Relaxed point defects in LaTaO4 (P21/c)

Each is one defect in a periodic cell, named by the atoms that it adds and removes. Nearby atoms may have rearranged, and its site needn't be the most stable one. Unless it was free, the lattice is the bulk crystal's, which may come from another functional.

Ti in place of one Ta atom (La8O32Ta7Ti, charge +3), loosely relaxed in r2SCAN:
48
Lattice="7.6699 -5.5755 0.0128 -7.6699 -5.5755 -0.0128 1.5587 -5.5755 -7.6648" pbc="T T T"
O 6.534 -9.358 -7.319
O -1.085 -9.234 -7.326
La -0.246 -12.615 -7.12
La 0.283 -7.059 -6.974
O -5.124 -11.246 -6.644
O 2.341 -12.017 -6.387
O 2.217 -8.354 -6.426
Ti 4.187 -12.77 -6.293
O 5.562 -11.654 -6.142
O -2.281 -11.599 -6.117
Ta 3.756 -7.083 -6.072
O -3.33 -8.921 -5.685
Ta 6.251 -9.85 -5.361
Ta -1.47 -9.814 -5.406
O 4.561 -8.831 -5.436
O 0.052 -11.011 -5.256
O 0.142 -5.496 -5.124
O 2.262 -12.575 -5.013
O 7.492 -8.417 -5.035
O -0.311 -8.383 -4.924
La 2.029 -9.816 -4.575
La 2.101 -4.364 -4.553
O 3.485 -12.01 -4.342
O 3.377 -6.525 -4.244
O -1.901 -10.161 -3.515
O -1.817 -4.647 -3.462
La -0.526 -12.435 -3.194
La -0.504 -6.865 -3.061
O -5.749 -8.345 -2.797
O 1.798 -8.324 -2.805
O 1.503 -11.28 -2.599
O 1.463 -5.647 -2.591
Ta 3.047 -6.895 -2.31
O 4.693 -7.902 -2.235
O -2.896 -7.842 -2.212
Ta -4.603 -6.929 -2.157
Ta -2.207 -9.714 -1.559
O -3.827 -5.178 -1.605
O 3.792 -5.167 -1.634
Ta -2.189 -4.06 -1.557
O -0.591 -2.858 -1.375
O -0.973 -11.103 -1.167
O -0.629 -8.471 -1.166
O -0.943 -5.458 -1.015
La 1.339 -9.737 -0.823
La 1.324 -4.081 -0.805
O -5.011 -7.48 -0.393
O 2.52 -7.446 -0.44

Ti in place of one Ta atom (La8O32Ta7Ti, atomic moments summing to 0.8 μB), loosely relaxed in r2SCAN:
48
Lattice="7.6699 -5.5755 0.0128 -7.6699 -5.5755 -0.0128 1.5587 -5.5755 -7.6648" pbc="T T T"
O -1.053 -9.285 -7.29
O 6.581 -9.338 -7.256
La 0.25 -12.648 -6.914
La 0.24 -7.105 -6.931
O -5.075 -11.231 -6.657
O 2.566 -11.252 -6.615
O 2.185 -13.861 -6.403
O 2.202 -8.28 -6.374
Ti 3.725 -12.662 -6.257
O -2.204 -11.617 -6.081
Ta 3.803 -7.052 -6.094
O 5.308 -11.617 -5.867
O -3.171 -8.878 -5.502
Ta -1.517 -9.811 -5.393
Ta 6.196 -9.844 -5.358
O 4.532 -8.804 -5.403
O 0.115 -5.482 -5.167
O 0.125 -11.05 -5.121
O -0.298 -8.403 -4.905
O 7.404 -8.419 -4.873
La 2.098 -9.889 -4.598
La 2.127 -4.28 -4.606
O 3.387 -12.128 -4.235
O 3.406 -6.475 -4.235
O -1.849 -10.219 -3.439
O -1.82 -4.635 -3.426
La -0.561 -12.41 -3.121
La -0.573 -6.845 -3.115
O -5.797 -8.309 -2.806
O 1.844 -8.313 -2.797
O 1.459 -11.272 -2.552
O 1.418 -5.679 -2.564
Ta 3.027 -6.879 -2.3
O -2.946 -7.861 -2.233
O 4.707 -7.883 -2.223
Ta -4.632 -6.907 -2.194
O -3.891 -5.117 -1.625
O 3.75 -5.092 -1.625
Ta -2.224 -9.684 -1.549
Ta -2.211 -4.082 -1.545
O -0.638 -8.472 -1.302
O -0.611 -2.885 -1.308
O -1.026 -5.516 -1.055
O 6.615 -5.538 -1.055
La 1.362 -9.611 -0.738
La 1.344 -4.116 -0.736
O -5.03 -7.488 -0.381
O 2.628 -7.417 -0.417

Ti in place of one Ta atom (La8O32Ta7Ti, charge +2, atomic moments summing to 0.9 μB), loosely relaxed in r2SCAN:
48
Lattice="7.6699 -5.5755 0.0128 -7.6699 -5.5755 -0.0128 1.5587 -5.5755 -7.6648" pbc="T T T"
O -1.04 -9.263 -7.299
O 6.561 -9.288 -7.253
La 0.18 -12.555 -7.013
La 0.338 -7.136 -6.997
O -5.091 -11.258 -6.636
O 2.644 -11.267 -6.612
O 2.098 -13.905 -6.467
Ti 3.566 -12.84 -6.387
O 2.234 -8.295 -6.41
O -2.204 -11.611 -6.116
Ta 3.817 -7.056 -6.076
O -3.222 -8.878 -5.51
Ta -1.502 -9.788 -5.403
O 4.517 -8.841 -5.417
Ta 6.301 -9.622 -5.317
O -0.14 -5.527 -5.288
O 0.097 -11.018 -5.157
O -0.288 -8.385 -4.928
O 7.499 -8.312 -4.882
O -2.816 -6.491 -4.84
La 2.072 -9.849 -4.635
La 2.154 -4.328 -4.605
O 3.612 -12.019 -4.247
O 3.449 -6.487 -4.236
O -1.862 -10.184 -3.452
O -1.761 -4.518 -3.438
La -0.558 -12.335 -3.101
La -0.595 -6.832 -3.122
O -5.678 -8.322 -2.867
O 1.878 -8.329 -2.789
O 1.539 -11.299 -2.624
O 1.451 -5.681 -2.644
Ta 3.048 -6.885 -2.328
O -2.916 -7.848 -2.226
O 4.739 -7.84 -2.208
Ta -4.607 -6.93 -2.112
Ta -2.233 -9.66 -1.557
O -3.828 -5.136 -1.624
O 3.77 -5.122 -1.589
Ta -2.207 -4.035 -1.552
O -0.644 -8.442 -1.318
O -0.575 -2.847 -1.338
O -0.99 -11.046 -1.076
O -0.965 -5.455 -1.083
La 1.289 -9.691 -0.82
La 1.339 -4.14 -0.785
O -5.026 -7.5 -0.378
O 2.663 -7.451 -0.404

Ti in place of one Ta atom (La8O32Ta7Ti, charge -2, atomic moments summing to 0.9 μB), loosely relaxed in r2SCAN:
48
Lattice="7.6699 -5.5755 0.0128 -7.6699 -5.5755 -0.0128 1.5587 -5.5755 -7.6648" pbc="T T T"
O -1.054 -9.292 -7.275
O 6.612 -9.291 -7.265
La 0.296 -12.681 -6.89
La 0.199 -7.1 -6.91
O -5.061 -11.207 -6.667
O 2.58 -11.22 -6.624
O 2.167 -13.89 -6.414
O 2.177 -8.278 -6.355
Ti 3.773 -12.602 -6.148
Ta 3.786 -7.055 -6.134
O -2.198 -11.63 -6.045
O 5.476 -11.616 -5.97
O -3.151 -8.897 -5.475
Ta 6.188 -9.887 -5.385
Ta -1.512 -9.835 -5.377
O 4.536 -8.839 -5.447
O 0.139 -11.073 -5.108
O 0.175 -5.473 -5.14
O -0.297 -8.411 -4.881
O 7.401 -8.421 -4.856
La 2.123 -9.943 -4.591
La 2.142 -4.244 -4.603
O 3.361 -12.086 -4.188
O 3.39 -6.487 -4.25
O -1.823 -10.228 -3.43
O -1.815 -4.633 -3.427
La -0.555 -12.431 -3.097
La -0.563 -6.839 -3.115
O -5.859 -8.325 -2.779
O 1.838 -8.324 -2.827
O 1.395 -11.242 -2.484
O 1.4 -5.676 -2.536
Ta -4.66 -6.869 -2.343
Ta 3.006 -6.884 -2.277
O -2.973 -7.879 -2.206
O 4.711 -7.88 -2.227
O 3.746 -5.06 -1.66
O -3.911 -5.084 -1.632
Ta -2.234 -9.665 -1.54
Ta -2.229 -4.096 -1.544
O -0.617 -8.468 -1.329
O -0.623 -2.886 -1.278
O -1.061 -5.536 -1.053
O 6.566 -5.555 -1.027
La 1.404 -9.55 -0.699
La 1.357 -4.086 -0.711
O -5.045 -7.465 -0.39
O 2.64 -7.394 -0.441

Ti in place of one Ta atom (La20O80Ta19Ti, charge -1), loosely relaxed in r2SCAN:
120
Lattice="6.1112 -5.5755 7.6777 -9.2287 0 7.652 -7.6699 -11.151 -0.0128" pbc="T T T"
O -2.639 -3.707 0.389
La -1.349 -1.524 0.755
O -6.616 -11.198 1.023
O -7.01 -8.26 1.265
Ti -5.46 -7.024 1.473
O -3.791 -6.028 1.617
O -4.705 -8.845 2.203
O -4.701 -3.243 2.218
Ta -3.061 -4.308 2.298
O -9.081 -11.045 2.514
O -1.43 -5.493 2.535
O -1.839 -2.858 2.777
La -7.084 -9.837 3.051
La 0.535 -4.304 3.083
O -5.823 -12.062 3.419
O -5.835 -6.498 3.43
O -11.07 -10.229 4.207
O -3.41 -10.227 4.234
O -3.415 -4.655 4.23
La -9.794 -6.835 4.565
La -2.132 -6.848 4.574
La -2.107 -1.276 4.558
O -7.402 -8.307 4.868
O 0.271 -8.31 4.881
O -7.4 -2.732 4.854
O 0.268 -2.726 4.875
O -7.805 -11.236 5.108
O -7.819 -5.662 5.116
O -0.15 -5.667 5.128
Ta -6.206 -12.446 5.336
Ta -6.197 -6.868 5.291
Ta 1.461 -6.873 5.34
Ta -6.212 -1.3 5.333
O -4.536 -13.464 5.432
O -4.537 -2.315 5.434
O -4.531 -7.892 5.451
O -13.139 -10.681 6.03
O -5.479 -5.1 6.044
O -5.472 -10.678 6.051
Ta -11.469 -9.666 6.126
Ta -3.798 -9.667 6.148
O 2.19 -5.098 6.056
Ta -3.807 -4.086 6.144
Ta -3.802 -15.237 6.151
O -2.192 -14.036 6.361
O -9.871 -8.45 6.353
O -2.192 -8.458 6.373
O -2.2 -2.877 6.367
O -10.274 -11.098 6.592
O -2.604 -11.096 6.621
O -10.294 -5.522 6.606
O -2.618 -5.521 6.618
La -7.886 -9.62 6.902
La -0.21 -9.649 6.932
La -7.887 -4.057 6.9
La -0.217 -4.045 6.917
O -6.61 -13.009 7.255
O -6.612 -7.439 7.256
O 1.065 -7.437 7.268
O -6.605 -1.869 7.252
O -11.85 -9.289 8.036
O -4.179 -14.846 8.06
O -4.181 -9.279 8.062
O -4.186 -3.699 8.06
La -2.839 -12.662 8.418
La -10.568 -12.648 8.406
La -10.608 -7.096 8.399
La -2.901 -7.095 8.41
O -8.181 -11.195 8.692
O -0.499 -11.214 8.716
O -8.184 -5.615 8.695
O -0.513 -5.62 8.708
O -8.592 -13.84 8.946
O -8.606 -8.26 8.947
O -8.592 -2.691 8.943
O -0.92 -8.266 8.963
Ta -6.995 -7.056 9.149
Ta -6.987 -12.623 9.182
O -12.989 -11.615 9.25
Ta 0.683 -7.051 9.178
Ta -6.99 -1.478 9.166
O -5.317 -11.608 9.272
O -5.321 -6.036 9.27
O 2.355 -6.035 9.281
O -6.25 -14.403 9.873
O -6.262 -8.826 9.873
O -6.257 -3.251 9.878
Ta -4.574 -15.414 9.975
Ta -12.303 -9.821 9.959
Ta -4.589 -9.836 9.979
Ta -4.589 -4.268 9.977
O -10.658 -11.06 10.193
O -2.982 -11.046 10.206
O -2.98 -5.478 10.201
O -11.062 -13.989 10.436
O -11.079 -8.413 10.435
O -3.405 -8.398 10.45
O -3.383 -13.98 10.451
La -8.675 -15.448 10.74
La -8.693 -9.891 10.736
La -0.978 -9.909 10.741
O -7.39 -12.07 11.085
O -7.393 -6.489 11.084
O 0.283 -6.484 11.098
O -4.965 -10.223 11.892
O -4.963 -4.649 11.892
La -11.347 -12.409 12.219
La -3.676 -6.833 12.248
O -8.957 -13.883 12.524
O -9.373 -11.24 12.779
O -1.697 -5.659 12.803
Ta -7.774 -12.455 13.036
O -6.091 -13.467 13.095
O -6.093 -7.885 13.1
O -7.039 -10.66 13.694
Ta -5.366 -9.658 13.81
O -3.757 -8.453 14.035
O -4.19 -5.531 14.286
La -9.407 -15.156 14.598
O -8.164 -12.99 14.906

Ti in place of one Ta atom (La20O80Ta19Ti, charge +1), relaxed in r2SCAN:
120
Lattice="6.1112 -5.5755 7.6777 -9.2287 0 7.652 -7.6699 -11.151 -0.0128" pbc="T T T"
O -2.707 -3.817 0.44
La -1.33 -1.494 0.749
O -6.661 -11.258 1.042
O -7.098 -8.301 1.271
Ti -5.623 -7.169 1.365
O -4.783 -8.922 2.18
O -4.755 -3.265 2.239
O -1.653 -5.552 2.43
Ta -3.044 -4.173 2.401
O -9.105 -11.063 2.547
O -4.251 -6.212 2.605
O -1.839 -2.81 2.797
La -7.082 -9.911 3.085
La 0.512 -4.331 3.08
O -5.558 -6.283 3.344
O -5.822 -12.09 3.435
O -11.1 -10.257 4.224
O -3.43 -10.214 4.241
O -3.295 -4.477 4.336
La -9.757 -6.837 4.556
La -2.211 -6.844 4.56
La -2.135 -1.25 4.631
O -7.29 -8.281 4.819
O 0.265 -8.329 4.882
O -7.414 -2.756 4.886
O 0.267 -2.755 4.87
O -7.704 -5.688 5.033
O -7.811 -11.255 5.12
O -0.166 -5.685 5.081
Ta -6.21 -12.476 5.345
O -4.495 -7.856 5.418
Ta 1.43 -6.901 5.403
Ta -6.219 -1.323 5.359
O -4.541 -13.482 5.457
Ta -6.162 -6.891 5.504
O -4.534 -2.285 5.494
O -13.155 -10.692 6.041
O -5.482 -10.692 6.05
Ta -11.486 -9.678 6.13
Ta -3.801 -9.679 6.144
O -5.432 -5.105 6.111
O 2.169 -5.118 6.073
Ta 3.852 -4.107 6.17
Ta -3.78 -4.048 6.225
O -9.831 -8.479 6.328
O -2.215 -14.052 6.375
O -2.214 -8.463 6.371
O -2.188 -2.835 6.45
O -10.272 -11.089 6.619
O -2.623 -11.098 6.628
O -10.247 -5.522 6.597
O -2.592 -5.496 6.659
La -7.874 -9.677 6.908
La -0.242 -9.66 6.927
La -7.916 -4.07 6.908
La -0.235 -4.068 6.919
O -6.619 -13.028 7.263
O -6.593 -7.444 7.269
O 1.038 -7.44 7.277
O -6.636 -1.898 7.27
O -11.849 -9.294 8.038
O -4.198 -14.883 8.072
O -4.213 -9.278 8.064
O -4.189 -3.665 8.123
La -10.481 -7.174 8.347
La -2.954 -12.675 8.406
La -10.568 -12.635 8.445
La -2.914 -7.094 8.412
O -0.533 -11.252 8.692
O -8.193 -11.215 8.714
O -8.22 -5.668 8.719
O -0.517 -5.614 8.735
O -8.56 -8.298 8.941
O -0.938 -8.257 8.936
O -8.595 -13.851 8.981
O -8.616 -2.734 8.96
Ta -6.995 -12.653 9.179
Ta 0.661 -7.04 9.202
Ta -6.991 -1.514 9.185
O -13.006 -11.635 9.256
O -5.33 -11.616 9.277
Ta -6.984 -7.052 9.28
O 2.343 -6.061 9.288
O -5.33 -6.044 9.257
O -6.258 -14.411 9.896
O -6.251 -8.816 9.914
O -6.29 -3.286 9.913
Ta -4.587 -15.431 9.992
Ta -4.585 -9.85 9.978
Ta -12.333 -9.819 9.951
Ta -4.588 -4.268 10.016
O -10.686 -11.057 10.228
O -2.991 -11.059 10.198
O -3.004 -5.492 10.221
O -11.112 -8.402 10.411
O -11.064 -14.005 10.494
O -3.413 -13.991 10.465
O -3.383 -8.424 10.452
La -1.012 -9.844 10.713
La -8.687 -15.46 10.762
La -8.712 -9.914 10.755
O -7.39 -12.086 11.105
O -7.381 -6.487 11.106
O 0.261 -6.519 11.115
O -4.962 -10.224 11.91
O -4.99 -4.686 11.911
La -11.376 -12.41 12.241
La -3.692 -6.863 12.255
O -8.931 -13.915 12.591
O -9.373 -11.275 12.798
O -1.715 -5.687 12.81
Ta -7.752 -12.465 13.006
O -6.071 -13.467 13.122
O -6.121 -7.913 13.125
O -7.038 -10.698 13.72
Ta -5.376 -9.688 13.821
O -3.792 -8.46 14.08
O -4.174 -5.535 14.291
La -9.467 -15.252 14.583
O -8.095 -12.993 14.984
